Relaxed point defects in ZnK2Se2 (Ibam)

Each is one defect in a periodic cell, named by the atoms that it adds and removes. Nearby atoms may have rearranged, and its site needn't be the most stable one. Unless it was free, the lattice is the bulk crystal's, which may come from another functional.

One Zn vacancy (K24Se24Zn11), relaxed in r2SCAN+rVV10:
59
Lattice="-10.276 6.5478 3.2005 10.276 6.5478 -3.2005 0 13.0956 -12.802" pbc="T T T"
K 8.41 17.865 -13.078
K 4.732 15.112 -12.764
K 1.111 17.817 -12.751
Se 4.875 18.366 -12.834
Se 2.112 21.028 -12.766
Se 0.705 14.548 -12.2
Zn -3.476 19.637 -11.192
Zn 3.476 19.637 -11.212
Se -0.705 14.548 -10.204
K -1.111 17.817 -9.652
Se 5.654 14.524 -9.59
K -4.732 15.112 -9.639
Se 2.191 18.214 -9.631
Se -4.875 18.366 -9.569
Se -2.112 21.028 -9.638
K 1.224 21.465 -9.576
K 2.456 14.859 -9.508
Se 1.585 11.5 -9.36
K -8.41 17.865 -9.325
Zn 0.291 12.98 -8.081
Zn 6.906 13.08 -8.007
Zn -3.409 19.648 -8.024
K -1.191 8.5 -6.458
K -4.561 11.242 -6.463
Se -1.313 11.866 -6.508
Se -2.076 18.258 -6.451
Se 2.08 7.878 -6.408
K 5.627 8.417 -6.4
Se 5.565 11.706 -6.413
Se -5.467 14.444 -6.399
Se 1.297 14.52 -6.42
K -2.179 15.016 -6.356
K 4.649 14.965 -6.402
K -5.566 17.713 -6.373
K 1.2 17.769 -6.423
K 2.317 11.146 -6.261
Zn 3.37 6.532 -4.795
Zn -6.829 13.072 -4.813
Zn 0 13.124 -4.801
K 7.82 8.311 -3.294
K -2.317 11.146 -3.341
K -1.2 4.674 -3.179
Se -2.08 7.878 -3.194
Se 4.622 7.976 -3.212
Se -5.565 11.706 -3.188
Se -1.297 14.52 -3.182
Se 2.076 5.163 -3.15
K 1.191 8.5 -3.144
K 4.561 11.242 -3.139
Se 1.313 11.866 -3.093
Zn -3.447 6.524 -1.588
Zn 3.409 6.552 -1.578
Zn -0.291 12.98 -1.521
Se -1.585 11.5 -0.242
Se -2.191 5.118 0.029
Se -4.809 7.896 -0.002
K -1.224 8.37 -0.025
K -8.097 8.468 -0.045
K -4.71 11.165 -0.028
